Relaxed structures from a DFT study of the Al vacancy on Al-terminated CsCl-type RhAl(111)

They can include metastable forms and reference structures, such as a clean host or a free molecule. Learned potentials proposed many of the starting structures, and made any amorphous part.

A slab (Al53Rh45), relaxed in r2SCAN with the first 45 atoms held:
98
Lattice="12.6369 0 0 6.3184 10.9439 0 0 0 24" pbc="T T F"
Al 0 0 6.5
Al 4.212 0 6.5
Al 8.425 0 6.5
Al 2.106 3.648 6.5
Al 6.318 3.648 6.5
Al 10.531 3.648 6.5
Al 4.212 7.296 6.5
Al 8.425 7.296 6.5
Al 12.637 7.296 6.5
Rh 2.106 1.216 7.36
Rh 6.318 1.216 7.36
Rh 10.531 1.216 7.36
Rh 4.212 4.864 7.36
Rh 8.425 4.864 7.36
Rh 12.637 4.864 7.36
Rh 6.318 8.512 7.36
Rh 10.531 8.512 7.36
Rh 14.743 8.512 7.36
Al 4.212 2.432 8.22
Al 8.425 2.432 8.22
Al 12.637 2.432 8.22
Al 6.318 6.08 8.22
Al 10.531 6.08 8.22
Al 14.743 6.08 8.22
Al 8.425 9.728 8.22
Al 12.637 9.728 8.22
Al 16.849 9.728 8.22
Rh 0 0 9.079
Rh 4.212 0 9.079
Rh 8.425 0 9.079
Rh 2.106 3.648 9.079
Rh 6.318 3.648 9.079
Rh 10.531 3.648 9.079
Rh 4.212 7.296 9.079
Rh 8.425 7.296 9.079
Rh 12.637 7.296 9.079
Al 2.106 1.216 9.939
Al 6.318 1.216 9.939
Al 10.531 1.216 9.939
Al 4.212 4.864 9.939
Al 8.425 4.864 9.939
Al 12.637 4.864 9.939
Al 6.318 8.512 9.939
Al 10.531 8.512 9.939
Al 14.743 8.512 9.939
Rh 4.214 2.433 10.794
Rh 8.425 2.436 10.805
Rh 12.635 2.433 10.794
Rh 6.322 6.078 10.805
Rh 10.527 6.078 10.805
Rh 14.743 6.075 10.796
Rh 8.425 9.726 10.794
Rh 12.633 9.73 10.796
Rh 16.853 9.73 10.796
Al 0.01 0.006 11.664
Al 4.202 0.006 11.664
Al 2.106 3.636 11.664
Al 6.311 3.643 11.668
Al 10.538 3.643 11.668
Al 8.425 7.305 11.668
Al 12.642 7.299 11.653
Al 16.844 7.299 11.653
Al 14.743 10.938 11.652
Rh 2.106 1.216 12.522
Rh 6.324 1.22 12.459
Rh 10.525 1.22 12.459
Rh 4.218 4.866 12.459
Rh 8.424 4.864 12.476
Rh 12.63 4.866 12.459
Rh 6.319 8.505 12.459
Rh 10.53 8.505 12.459
Rh 14.743 8.512 12.461
Al 4.176 2.411 13.468
Al 8.424 2.446 13.474
Al 12.673 2.411 13.468
Al 6.33 6.073 13.474
Al 10.518 6.073 13.474
Al 14.743 6.078 13.475
Al 12.635 9.729 13.476
Al 16.851 9.729 13.476
Al 8.424 9.77 13.468
Rh 14.743 3.712 14.139
Rh 12.645 7.301 14.147
Rh 16.84 7.301 14.148
Rh 10.587 10.911 14.138
Rh 14.743 10.934 14.148
Rh 18.899 10.912 14.139
Rh 6.298 3.636 14.178
Rh 10.551 3.636 14.178
Rh 8.424 7.319 14.178
Al 6.408 1.221 14.984
Al 10.441 1.221 14.984
Al 4.261 4.939 14.984
Al 8.424 4.864 15.02
Al 12.587 4.939 14.984
Al 6.278 8.432 14.984
Al 10.571 8.431 14.984
Al 14.743 8.512 15.015
